Relaxed structures from a DFT study of the aqueous equilibrium [RhCl(H2O)5]²⁺ + Cl⁻ ⇌ [RhCl2(H2O)4]⁺ + H2O

They can include metastable forms and fragments. Learned potentials proposed many of the starting structures.

A dissolved species (2 Cl, 8 H, 4 O and 1 Rh atoms, charge +1, singlet), relaxed in B3LYP-D4 in a continuum of water:
15
pbc="F F F"
Rh 0.089 -0.23 -0.292
Cl 0.119 -2.511 -0.688
Cl 1.47 0.229 -2.093
O 1.705 -0.406 0.964
O -1.197 -0.524 1.362
O -0.022 1.84 0.109
O -1.613 -0.041 -1.432
H -1.531 -0.402 -2.333
H -0.721 -0.497 2.211
H 0.644 2.353 -0.382
H 1.927 -1.34 1.14
H -1.878 0.891 -1.544
H 0.125 2.047 1.05
H 2.515 -0.012 0.588
H -1.632 -1.396 1.339

A dissolved species (2 Cl, 8 H, 4 O and 1 Rh atoms, charge +1, singlet), relaxed in B3LYP-D4 in a continuum of water:
15
pbc="F F F"
Rh 0.111 -0.015 -0.051
Cl 1.218 1.163 1.668
Cl -1.023 -1.191 -1.754
O 1.599 -1.432 -0.037
O -1.327 1.447 -0.154
O -0.912 -1.072 1.38
O 1.215 0.985 -1.468
H -2.118 1.146 -0.639
H 1.291 -2.3 0.283
H 1.061 0.624 -2.361
H -1.841 -1.249 1.143
H 2.326 -1.177 0.562
H -1.646 1.747 0.718
H 0.983 1.931 -1.525
H -0.937 -0.605 2.236

A dissolved species (2 Cl, 8 H, 4 O and 1 Rh atoms, charge +1, singlet), relaxed in B3LYP-D4 in a continuum of water:
15
pbc="F F F"
Rh -0.013 0.055 0.038
Cl -0.576 1.914 1.373
Cl 0.543 -1.808 -1.304
O 0.027 -1.135 1.712
O -2.012 -0.351 -0.207
O -0.052 1.26 -1.625
O 1.981 0.474 0.298
H 0.351 -2.033 1.511
H -0.141 0.752 -2.453
H -2.168 -1.24 -0.577
H 2.547 -0.064 -0.287
H 2.203 1.403 0.1
H -0.797 1.889 -1.618
H 0.618 -0.791 2.408
H -2.51 -0.323 0.631

A dissolved species (2 Cl, 8 H, 4 O and 1 Rh atoms, charge +1, singlet), relaxed in B3LYP-D4 in a continuum of water:
15
pbc="F F F"
Rh -0.005 0.035 -0.096
Cl -0.296 1.881 1.341
Cl 0.295 -1.818 -1.524
O 0.076 -1.222 1.525
O -2.042 -0.208 -0.192
O -0.096 1.288 -1.724
O 2.027 0.336 -0.084
H 0.681 -1.976 1.397
H -0.806 1.045 -2.348
H -2.316 -1.142 -0.13
H 2.382 0.551 0.799
H 2.513 -0.456 -0.38
H -0.287 2.207 -1.457
H 0.377 -0.772 2.337
H -2.502 0.252 0.535

A dissolved species with 12 outer waters (2 Cl, 32 H, 16 O and 1 Rh atoms, charge +1, singlet), relaxed in B3LYP-D4 in a continuum of water:
51
pbc="F F F"
Rh -0.443 -0.415 -1.023
Cl -0.268 -2.59 -1.901
Cl 0.592 0.498 -2.924
O 1.369 -0.532 -0.044
O -1.401 -1.176 0.677
O -0.654 1.52 -0.288
O -2.322 -0.281 -1.849
H -2.329 -0.157 -2.841
H -0.808 -1.727 1.283
H 0.111 2.106 -0.541
H 1.714 -1.473 0.039
H -2.869 0.46 -1.434
H -0.697 1.595 0.707
H 2.092 0.021 -0.452
H -2.156 -1.762 0.39
O -2.138 -0.035 -4.487
H -1.2 0.231 -4.441
H -2.597 0.731 -4.866
O -3.066 0.764 1.886
H -2.534 0.011 1.552
H -2.371 1.383 2.19
O 1.458 3.139 -0.681
H 1.444 3.703 -1.469
H 2.198 2.502 -0.819
O 4.517 -4.088 0.23
H 5.194 -3.414 0.055
H 4.776 -4.478 1.08
O -3.502 -2.416 -0.422
H -3.348 -1.777 -1.148
H -4.332 -2.129 -0.009
O 1.24 0.016 2.712
H 1.393 -0.07 1.744
H 2.104 0.22 3.099
O -0.617 2.014 2.357
H 0.048 1.342 2.634
H -0.11 2.858 2.266
O 1.994 -3.063 0.272
H 2.911 -3.436 0.247
H 1.515 -3.419 -0.498
O 0.968 4.201 1.835
H 1.197 3.922 0.919
H 0.524 5.057 1.737
O 0.164 -2.531 2.302
H 0.585 -1.739 2.7
H 0.848 -2.87 1.682
O 3.281 1.09 -0.986
H 3.526 0.928 -1.912
H 4.117 1.09 -0.492
O -3.79 1.526 -0.634
H -3.595 1.31 0.317
H -4.734 1.339 -0.75
